Relaxed surfaces of ScTi2B6 (R-3m)

Miller indices refer to the conventional cell with roughly a = 5.3 Å, c = 10.0 Å. A slab's termination, or an adsorbate's site, needn't be the most stable one. Unless it was free, the lattice is the bulk crystal's, which may come from another functional.

A (11-23) slab (30 B, 5 Sc and 10 Ti atoms), relaxed in r2SCAN:
45
Lattice="4.5176 0 0 -1.4075 8.6387 0 0 0 23.8875" pbc="T T F"
B 1.782 2.611 7.581
B 2.851 5.448 7.608
Sc 1.686 7.514 7.625
B -0.677 8.407 7.63
Ti 4.194 1.766 7.861
Ti 0.687 4.609 7.87
B 1.844 0.974 8.098
B 2.905 3.828 8.075
B -0.619 6.714 8.117
B 2.948 0.557 9.498
B -0.537 3.453 9.516
B 0.48 6.333 9.483
Sc 1.724 2.635 9.92
Ti 2.752 5.525 9.917
Ti -0.74 8.386 9.909
B 3.976 1.807 10.211
B 0.486 4.711 10.196
B 1.529 7.586 10.18
B 0.474 1.441 11.596
B 1.526 4.335 11.617
B 2.549 7.221 11.592
Ti 2.742 0.642 11.938
Ti 3.774 3.518 11.95
Sc 0.295 6.399 11.944
B 1.523 2.719 12.292
B 2.558 5.578 12.295
B -0.936 8.463 12.27
B 2.539 2.353 13.677
B 3.579 5.212 13.707
B 0.104 8.088 13.691
Sc 0.273 1.525 13.967
Ti 1.33 4.413 13.979
Ti 2.356 7.274 13.971
B 2.535 0.708 14.372
B 3.567 3.603 14.39
B 0.11 6.466 14.404
B 3.61 0.332 15.812
B 0.154 3.186 15.79
B 1.209 6.084 15.771
Ti 2.321 2.394 16.026
Ti -0.097 8.19 16.017
B 0.216 1.549 16.307
B 1.267 4.392 16.258
Sc 3.422 5.284 16.263
B 2.257 7.35 16.279

A (01-12) slab (24 B, 4 Sc and 8 Ti atoms), relaxed in r2SCAN with the first 12 atoms held:
36
Lattice="4.5176 0 0 0 5.3009 0 0 0 27.2884" pbc="T T F"
B 0.474 1.772 11.945
B 0.474 3.529 11.945
Ti 2.74 2.65 11.952
Ti 3.775 0 13.078
B 1.524 0.878 13.085
B 1.524 4.423 13.085
B 2.554 1.756 14.204
Sc 0.295 2.65 14.204
B 2.554 3.545 14.204
Ti 1.332 0 15.329
B 3.584 0.878 15.322
B 3.584 4.423 15.322
Sc 3.067 2.65 7.338
B 0.759 1.822 7.623
B 0.759 3.479 7.623
B 1.865 0.886 8.533
B 1.865 4.415 8.533
Ti 4.196 0 8.574
B 2.922 1.78 9.681
B 2.922 3.521 9.681
Ti 0.673 2.65 9.775
Sc 1.712 0 10.811
B 3.969 0.893 10.803
B 3.969 4.408 10.803
B 0.109 1.777 16.482
Ti 2.362 2.65 16.486
B 0.109 3.524 16.482
Sc 3.391 0 17.521
B 1.149 0.895 17.588
B 1.149 4.406 17.588
Ti 4.419 2.65 18.734
B 2.156 1.774 18.802
B 2.156 3.527 18.802
Ti 0.969 0 19.733
B 3.295 0.823 19.728
B 3.295 4.478 19.728

A (10-11) slab (36 B, 6 Sc and 12 Ti atoms), relaxed in r2SCAN:
54
Lattice="4.5176 0 0 -1.7025 8.5855 0 0 0 27.4095" pbc="T T F"
Sc 0.032 0.017 7.412
B 0.123 2.302 8.226
B 0.616 8.047 8.201
B 3.695 3.552 8.342
B 1.634 6.716 8.261
Ti 2.429 1.749 8.887
Ti -0.64 6.104 8.885
B 0.182 1.202 9.533
B 2.63 4.105 9.455
B 1.609 5.547 9.475
B -0.474 8.365 9.527
Ti 0.391 3.535 10.236
Ti 1.779 7.849 10.285
B 3.658 1.567 10.924
B 2.633 2.99 10.899
B 0.559 5.86 10.904
B -0.474 7.279 10.921
Sc 1.403 1.02 11.632
Sc 2.815 5.308 11.598
B 3.662 0.466 12.328
B 1.586 3.342 12.318
B 0.555 4.757 12.317
B 2.99 7.625 12.328
Ti 3.852 2.791 13.02
Ti 0.741 7.08 13.012
B 2.636 0.811 13.71
B 1.588 2.258 13.707
B -0.476 5.094 13.703
B 2.994 6.541 13.7
Ti 0.372 0.272 14.397
Ti 1.778 4.561 14.39
B 0.557 2.595 15.092
B -0.474 4.01 15.092
B 1.968 6.886 15.081
B 0.938 8.313 15.081
Sc 2.815 2.044 15.812
Sc -0.29 6.332 15.778
B 1.586 0.073 16.488
B 0.553 1.492 16.505
B 2.997 4.362 16.51
B 1.973 5.785 16.486
Ti 2.148 8.089 17.125
Ti 0.721 3.817 17.174
B 4.021 1.805 17.935
B 0.93 6.15 17.877
B -0.116 7.573 17.883
B 3.001 3.247 17.954
Ti 1.753 1.248 18.524
Ti 3.201 5.603 18.522
B 3.996 0.636 19.149
B 1.935 3.8 19.067
B 0.99 5.05 19.184
B -1.206 7.891 19.208
Sc 1.08 7.335 19.998
